Relaxed structures from a DFT study of an O vacancy in a stack of amorphous HfO2 between Ti3AlC(001) electrodes

They can include metastable forms and reference structures, such as a clean host or a free molecule. Learned potentials proposed many of the starting structures, and made any amorphous part.

A periodic cell (Al24C16Hf63O125Ti56, net moment 4.4 μB), relaxed in HSE06:
284
Lattice="11.7866 0 0 0 11.7866 0 0.6227 -0.4848 26.7096" pbc="T T T"
Ti 1.359 2.05 0.009
Ti 7.325 2.308 0.026
Al 10.271 2.441 0.012
Al 1.592 5.089 0.045
Ti 4.717 10.87 -0.003
Al 4.39 2.057 0.138
Ti 1.785 8.051 0.079
Al 7.504 11.075 0.09
Al 7.488 5.137 0.205
Al 4.609 8.006 0.167
Al 1.701 10.918 0.323
Ti 0.127 6.64 1.824
Ti 0.129 3.705 1.936
Ti 3.054 3.658 1.923
Ti 9.023 6.685 1.941
Ti 8.995 9.582 1.859
Ti 5.999 0.732 1.993
Ti 8.983 0.776 1.951
C 4.549 5.114 2.044
C 10.433 5.18 2.002
Ti 3.051 6.561 2.014
C 7.524 8.1 1.995
Ti 6.062 9.574 2.023
C 10.433 11.055 2.024
Ti 3.053 0.681 2.149
C 1.59 2.192 2.051
C 7.492 2.205 2.099
Ti 6.011 3.651 2.135
Ti 8.975 3.692 2.067
C 1.6 8.077 2.132
Ti 0.138 9.578 2.055
C 4.548 11.009 2.071
Ti 0.099 0.74 2.22
Ti 6.041 6.62 2.196
Ti 3.134 9.488 2.165
Al 4.537 2.181 4.127
Al 10.406 2.239 4.108
Ti 1.61 2.355 4.093
Al 1.58 5.136 4.105
Ti 4.402 5.066 4.114
Al 7.536 5.123 4.091
Ti 10.591 5.205 4.074
Al 4.545 8.073 4.111
Al 10.442 8.106 4.068
Ti 7.558 8.24 4.064
Al 1.578 11.026 4.127
Ti 10.298 11.036 4.104
Ti 4.667 11.063 4.141
Al 7.493 11.062 4.121
Ti 7.485 2.081 4.151
Ti 1.514 7.926 4.152
Ti 6.012 6.612 5.959
Ti 8.967 6.654 6.029
Ti 3.044 0.728 6.114
Ti 11.822 0.818 6.101
C 1.581 2.216 6.112
Ti 6.009 3.661 6.131
C 10.429 5.181 6.124
C 7.463 8.11 6.115
Ti 3.087 9.533 6.054
Ti 11.873 9.571 6.113
C 7.456 2.205 6.215
Ti 9.006 3.631 6.164
C 4.541 5.131 6.195
Ti 3.031 6.558 6.208
C 1.592 8.102 6.209
C 4.504 11.025 6.216
C 10.41 11.074 6.163
Ti 5.973 0.729 6.327
Ti 3.129 3.6 6.328
Ti 11.924 3.72 6.321
Ti 6.012 9.601 6.273
Ti 8.892 9.633 6.299
Ti 8.903 0.731 6.398
Ti 11.922 6.621 6.379
Al 7.484 5.226 7.913
Al 1.508 11.098 7.937
Al 4.614 7.911 7.974
Al 10.331 8.104 8.021
Ti 1.568 2.107 8.147
Al 1.724 5.125 8.081
Al 4.461 2.025 8.193
Al 10.432 2.267 8.208
Ti 10.21 5.243 8.17
Ti 7.461 7.921 8.174
Ti 1.816 8.488 8.207
Al 7.36 11.103 8.224
Ti 7.427 2.439 8.286
Ti 4.875 5.046 8.284
Ti 4.234 10.925 8.335
Ti 10.408 10.947 8.273
O 4.089 1.122 9.909
O 1.656 5.319 9.9
Hf 11.946 6.929 9.918
O 6.691 11.216 9.923
O 1.329 2.308 10.057
O 10.579 2.626 10.065
O 10.683 5.318 10.062
O 4.171 10.057 10.131
Hf 3.404 6.581 10.196
O 7.415 8.099 10.209
O 10.205 10.789 10.234
O 7.333 2.433 10.27
O 4.745 4.978 10.584
O 1.873 8.072 10.592
Hf 0.294 3.977 10.845
Hf 6.545 6.16 10.757
Hf 9.323 8.974 10.754
O 1.335 -0.169 10.906
Hf 11.228 0.693 10.865
Hf 5.94 1.048 10.984
Hf 5.946 9.551 11.011
O 5.007 7.551 11.15
Hf 2.468 9.986 11.18
Hf 2.676 1.601 11.431
O 8.287 5.267 11.396
O 10.91 7.921 11.381
Hf 8.733 3.194 11.616
O 9.499 1.346 11.807
O 0.406 5.897 11.954
O 8.08 10.114 11.989
O 4.517 2.44 12.063
O 2.14 3.605 12.139
O 5.353 11.187 12.122
O 10.592 3.993 12.37
Hf 10.062 6.098 12.41
O 8.723 7.68 12.488
O 0.78 1.624 12.566
O 3.092 6.327 12.585
O 2.939 -0.06 12.718
O 7.095 1.054 12.662
Hf 4.11 4.314 12.69
O 10.959 11.429 12.683
O 3.623 9.186 12.751
O 1.087 9.555 12.808
O 5.744 5.667 12.947
O 6.147 8.762 12.885
Hf 8.92 -0.116 13.02
Hf 1.134 7.525 12.954
O 7.587 3.482 13.225
Hf 4.632 7.539 13.447
Hf 0.991 11.482 13.537
Hf 7.846 8.773 13.898
Hf 4.556 10.836 13.946
Hf 1.009 3.103 14.05
O 11.185 7.057 13.959
O 9.502 9.986 14.236
O 9.113 5.591 14.308
Hf 6.745 1.906 14.47
O 2.935 4.012 14.49
Hf 7.054 5.045 14.514
O 6.799 10.635 14.547
O 8.676 1.08 14.607
O 5.391 3.548 14.624
O 4.809 0.99 14.74
O 11.224 2.314 14.808
O 6.814 7.251 14.85
O 1.993 7.6 14.774
O 2.032 1.581 15.01
O 4.623 8.987 15.128
O 2.699 10.746 15.191
O 0.68 4.952 15.258
O 4.277 6.541 15.324
O 11.964 11.134 15.35
Hf 10.64 5.935 15.632
O 7.896 3.272 15.729
Hf 3.784 2.544 15.763
Hf 2.523 5.696 15.871
Hf 10.529 9.842 15.934
Hf 9.763 2.024 16.027
Hf 2.806 8.902 16.094
O 8.542 9.004 16.324
Hf 7.501 10.867 16.421
O 9.506 -0.244 16.537
O 6.76 0.962 16.456
O 10.166 4.056 16.549
O 6.635 5.36 16.533
O 11.092 7.888 16.604
Hf 5.769 7.495 16.653
Hf 1.633 0.088 16.8
O 3.433 4.322 16.975
O 9.175 6.329 17.016
O 6.116 9.68 17.233
O 1.98 7.101 17.349
O 1.353 9.832 17.265
O 11.475 1.05 17.378
O 2.214 2.045 17.443
Hf 8.336 4.508 17.361
O 4.864 2.382 17.603
O 3.602 -0.197 17.691
O 3.931 8.69 17.835
O 8.923 1.96 18.002
O 4.715 6.359 17.954
Hf 9.063 8.03 18.121
O 10.376 9.785 18.11
O 7.087 7.421 18.275
Hf 6.849 1.537 18.37
Hf 4.923 4.397 18.439
Hf 0.437 8.391 18.372
O 7.81 -0.324 18.476
Hf 9.845 0.05 18.593
O 6.92 3.597 18.643
Hf 4.895 10.33 18.718
Hf 0.517 2.381 18.75
O 11.751 4.255 19.019
Hf 3.47 1.444 19.061
O 1.59 0.322 19.173
Hf 3.289 7.12 19.245
O 8.844 5.058 19.272
O 10.697 7.271 19.369
O 5.382 0.509 19.495
O 3.474 5.196 19.801
O 10.832 1.521 19.86
O 1.441 7.465 19.902
O 2.001 2.738 20.036
O 8.461 8.56 20.013
O 12.181 9.703 19.984
O 4.739 2.987 20.111
Hf 10.622 5.315 20.148
O 6.01 5.363 20.124
O 6.169 9.605 20.195
Hf 6.694 7.394 20.294
O 3.523 9.999 20.282
O 7.521 1.958 20.63
Hf 7.588 4.135 20.645
O 9.259 -0.347 20.657
O 4.647 7.648 20.655
Hf 1.775 10.966 20.964
O 3.404 0.883 21.143
Hf 9.469 1.567 21.302
O 9.639 3.701 21.291
Hf 11.623 8.237 21.411
Hf 7.998 10.001 21.39
O 7.961 6.139 21.45
Hf 5.347 1.54 21.589
Hf 4.494 4.787 21.564
O 11.211 6.017 21.899
Hf 4.794 9.477 21.912
O 0.785 0.682 22.025
Hf 1.956 2.349 21.987
O 6.128 11.306 22.099
O 6.237 3.522 22.206
O 6.804 8.414 22.266
O 9.859 8.867 22.272
O 0.765 9.821 22.393
O 3.733 3.113 22.532
O 1.188 7.472 22.645
O 0.611 3.722 22.659
O 3.028 5.606 22.653
O 3.178 10.574 22.761
O 5.606 6.054 22.852
Hf 7.459 6.67 23.342
O 3.968 8.221 23.314
O 8.286 10.655 23.328
Hf 10.312 3.788 23.377
Hf 1.087 5.653 23.483
O 5.098 1.327 23.674
O 8.419 4.761 23.654
Hf 2.056 8.963 23.72
Hf 11.656 0.913 23.909
O 2.144 1.545 24.038
Hf 6.812 -0.098 24.206
Hf 6.976 3.487 24.237
Hf 4.11 6.369 24.304
Hf 9.743 9.339 24.257
O 10.743 11.098 24.499
Hf 3.595 -0.066 24.669
Hf 3.652 2.955 24.738
O 5.098 4.387 24.669
O 11.257 5.172 24.653
O 8.454 7.777 24.683
O 5.223 10.504 24.65
O 7.637 1.678 24.757
O 10.731 2.496 24.88
O 2.394 4.602 24.898
O 2.21 7.155 24.866
O 11.385 8.433 24.936
O 2.142 10.342 25.194
O 12.158 0.788 25.936
Ti 11.002 4.782 26.592
Ti 7.994 7.531 26.62
Al 11.22 7.783 26.646
Ti 11.211 10.887 26.647
Ti 5.469 4.723 26.689

A periodic cell (Al24C16Hf63O126Ti56, net moment 2.2 μB), relaxed in HSE06:
285
Lattice="11.7866 0 0 0 11.7866 0 0.6227 -0.4848 26.7096" pbc="T T T"
Ti 7.249 2.315 0.025
Al 1.484 5.118 0.031
Ti 1.836 8.116 0.027
Al 4.341 2.113 0.105
Al 10.167 2.45 0.055
Al 1.625 10.886 0.135
Al 7.434 11.08 0.062
Al 4.56 7.998 0.209
Al 7.409 5.148 0.26
Ti 0.046 6.671 1.821
Ti 8.951 9.581 1.772
Ti 5.925 0.728 1.945
Ti 0.055 3.715 1.946
Ti 2.97 3.672 1.896
Ti 8.924 0.806 1.96
C 1.527 2.198 2.02
C 10.364 5.192 1.968
Ti 2.969 6.561 2.038
Ti 8.96 6.703 1.954
C 7.462 8.116 1.991
Ti 0.091 9.609 1.994
Ti 5.987 9.582 2.022
C 4.464 11.013 2.018
C 10.372 11.066 2.017
Ti 2.97 0.682 2.092
C 7.412 2.216 2.108
Ti 5.922 3.638 2.13
Ti 8.884 3.723 2.138
C 4.475 5.126 2.051
C 1.53 8.088 2.095
Ti 11.826 0.757 2.216
Ti 5.983 6.614 2.223
Ti 3.055 9.498 2.207
Al 10.384 8.131 4.049
Al 4.471 2.177 4.112
Al 10.348 2.242 4.111
Ti 1.575 2.346 4.08
Ti 4.339 5.049 4.115
Al 1.514 5.131 4.096
Al 7.466 5.13 4.101
Ti 10.52 5.248 4.061
Ti 1.428 7.931 4.128
Al 4.493 8.076 4.103
Ti 7.527 8.257 4.054
Al 1.513 11.036 4.11
Ti 10.223 11.015 4.092
Ti 4.614 11.088 4.106
Al 7.427 11.065 4.101
Ti 7.395 2.071 4.154
Ti 5.964 6.609 5.946
Ti 8.923 6.66 6.029
Ti 3.03 9.539 6.017
Ti 3 0.732 6.118
Ti 11.774 0.812 6.08
C 1.527 2.214 6.104
Ti 8.942 3.64 6.149
C 10.378 5.184 6.113
C 7.414 8.114 6.102
Ti 11.814 9.571 6.106
C 7.403 2.201 6.212
Ti 5.942 3.647 6.153
C 4.485 5.133 6.192
Ti 2.973 6.558 6.184
C 1.539 8.106 6.186
C 4.451 11.023 6.188
C 10.358 11.079 6.151
Ti 5.921 0.719 6.33
Ti 3.074 3.599 6.337
Ti 11.872 3.723 6.307
Ti 5.965 9.606 6.251
Ti 8.845 9.636 6.303
Ti 8.853 0.731 6.382
Ti 11.873 6.624 6.367
Al 7.444 5.229 7.906
Al 4.563 7.921 7.945
Al 1.47 11.095 7.927
Al 10.292 8.102 8.022
Ti 1.509 2.102 8.143
Al 1.679 5.132 8.075
Al 4.418 2.013 8.199
Al 10.385 2.259 8.197
Ti 10.174 5.233 8.165
Ti 7.408 7.922 8.162
Ti 1.782 8.485 8.185
Al 7.313 11.103 8.223
Ti 7.395 2.438 8.281
Ti 4.829 5.053 8.275
Ti 4.201 10.901 8.31
Ti 10.377 10.962 8.263
O 4.089 1.133 9.92
O 1.63 5.321 9.895
Hf 11.917 6.929 9.916
O 6.702 11.205 9.943
O 1.293 2.283 10.067
O 10.55 2.612 10.051
O 10.658 5.317 10.052
O 4.176 10.073 10.128
Hf 3.377 6.605 10.172
O 7.398 8.097 10.206
O 10.198 10.786 10.229
O 7.314 2.431 10.27
O 4.714 4.975 10.569
O 1.849 8.08 10.569
Hf 6.549 6.163 10.746
Hf 9.32 8.964 10.746
Hf 0.255 3.97 10.835
O 1.343 -0.18 10.914
Hf 11.236 0.685 10.853
Hf 5.943 1.035 10.994
Hf 5.934 9.541 11.028
O 4.996 7.535 11.143
Hf 2.472 9.974 11.174
Hf 2.671 1.589 11.432
O 8.258 5.238 11.403
O 10.908 7.925 11.392
Hf 8.697 3.155 11.647
O 9.527 1.332 11.821
O 0.378 5.883 11.954
O 8.095 10.092 12.005
O 4.503 2.451 12.077
O 2.11 3.614 12.121
O 5.387 11.184 12.145
O 10.55 3.979 12.346
Hf 10.047 6.07 12.43
O 8.717 7.648 12.476
O 0.808 1.607 12.589
Hf 4.059 4.358 12.57
O 3.063 6.346 12.558
O 2.956 -0.067 12.722
O 7.136 1.077 12.655
O 3.662 9.196 12.727
O 10.981 11.408 12.682
O 1.112 9.538 12.816
O 6.171 8.708 12.887
Hf 8.948 -0.142 13.026
O 5.702 5.639 12.996
Hf 1.12 7.51 12.959
O 7.586 3.484 13.273
Hf 4.622 7.537 13.453
Hf 1.009 11.467 13.54
Hf 7.871 8.745 13.898
O 11.191 7.047 13.976
Hf 4.569 10.838 13.961
Hf 1.079 3.085 14.065
O 9.14 5.565 14.34
O 9.538 9.953 14.251
Hf 6.796 1.885 14.502
O 3.017 4.021 14.47
O 6.854 10.608 14.548
O 8.72 1.043 14.624
Hf 7.049 5.024 14.567
O 4.86 0.97 14.744
O 11.264 2.323 14.796
O 5.497 3.502 14.806
O 2.041 7.593 14.756
O 6.871 7.228 14.891
O 2.091 1.586 15.021
O 4.655 8.996 15.116
O 2.736 10.734 15.208
O 0.733 4.939 15.258
O 4.318 6.566 15.36
O 12.01 11.112 15.365
Hf 10.681 5.907 15.652
Hf 3.865 2.553 15.769
O 7.992 3.233 15.769
Hf 2.577 5.68 15.873
Hf 10.584 9.807 15.942
Hf 9.828 2.001 16.032
Hf 2.854 8.875 16.108
O 8.611 8.985 16.363
Hf 7.568 10.84 16.417
O 9.571 -0.273 16.547
O 6.798 0.925 16.475
O 10.257 4.027 16.595
O 6.69 5.323 16.599
O 11.151 7.858 16.629
Hf 5.827 7.493 16.685
Hf 1.697 0.07 16.816
O 3.49 4.322 16.991
O 9.235 6.293 17.056
O 6.181 9.654 17.232
O 2.04 7.094 17.34
O 1.419 9.813 17.299
O 11.535 1.046 17.381
Hf 8.415 4.464 17.397
O 2.267 2.04 17.452
O 4.925 2.377 17.623
O 3.679 -0.201 17.697
O 4.004 8.675 17.84
O 8.978 1.925 18.01
O 4.786 6.351 17.983
Hf 9.131 8.011 18.145
O 10.467 9.771 18.14
O 7.155 7.403 18.301
Hf 6.916 1.508 18.369
Hf 0.499 8.359 18.403
Hf 5.006 4.389 18.451
O 7.873 11.432 18.485
Hf 9.907 0.03 18.592
Hf 0.584 2.402 18.733
O 6.996 3.555 18.687
Hf 4.97 10.323 18.721
Hf 3.535 1.443 19.065
O 11.812 4.265 19.108
O 1.662 0.296 19.161
O 8.956 4.964 19.316
Hf 3.36 7.114 19.263
O 10.749 7.253 19.394
O 5.459 0.501 19.507
O 10.88 1.536 19.836
O 3.545 5.186 19.818
O 1.512 7.442 19.881
O 2.065 2.733 20.02
O 8.526 8.556 20.027
O 4.81 2.977 20.127
O 0.487 9.681 20.084
O 6.09 5.342 20.153
Hf 10.688 5.324 20.237
O 6.229 9.583 20.205
Hf 6.759 7.383 20.314
O 3.603 9.986 20.278
O 9.354 -0.36 20.658
O 7.672 1.939 20.736
Hf 7.663 4.096 20.681
O 4.71 7.626 20.691
Hf 1.873 10.97 20.954
O 3.466 0.878 21.137
Hf 9.638 1.539 21.346
O 9.685 3.684 21.446
O 8.074 6.114 21.448
Hf 8.054 10.001 21.4
Hf 11.627 8.332 21.505
Hf 5.376 1.512 21.598
Hf 4.544 4.782 21.58
O 0.858 0.728 21.841
O 11.329 6.213 21.91
Hf 4.844 9.461 21.929
Hf 1.934 2.43 21.991
O 6.193 11.304 22.099
O 6.285 3.478 22.236
O 6.877 8.39 22.279
O 9.845 8.885 22.308
O 3.738 3.141 22.532
O 0.605 3.83 22.626
O 1.365 7.697 22.583
O 0.676 10.091 22.621
O 3.08 5.641 22.669
O 3.217 10.545 22.766
O 5.684 6.028 22.858
O 10.534 1.666 23.099
Hf 7.531 6.613 23.327
O 8.353 10.68 23.327
Hf 1.136 5.809 23.432
O 4.041 8.262 23.372
Hf 10.433 3.808 23.578
O 5.115 1.31 23.66
O 8.433 4.636 23.678
Hf 12.107 0.207 23.801
O 2.189 1.524 23.911
Hf 2.097 9.004 23.917
Hf 6.875 -0.096 24.214
Hf 6.864 3.538 24.307
Hf 4.181 6.452 24.311
Hf 9.694 9.268 24.338
Hf 3.669 -0.006 24.629
O 7.683 1.756 24.604
O 11.308 5.305 24.6
O 5.283 10.523 24.623
Hf 3.55 3.004 24.741
O 4.997 4.435 24.676
O 8.434 7.694 24.715
O 10.711 10.938 24.701
O 2.216 7.084 24.816
O 11.37 8.252 24.796
O 2.228 4.519 24.893
O 1.776 10.857 24.924
O 10.357 3.103 25.388
O 11.971 1.033 25.699
Ti 10.942 4.68 26.566
Ti 7.906 7.493 26.622
Al 11.218 7.762 26.564
Ti 1.809 1.548 26.693
Ti 5.388 4.741 26.703
Ti 5.192 10.313 26.65
Ti 11.162 10.996 26.686
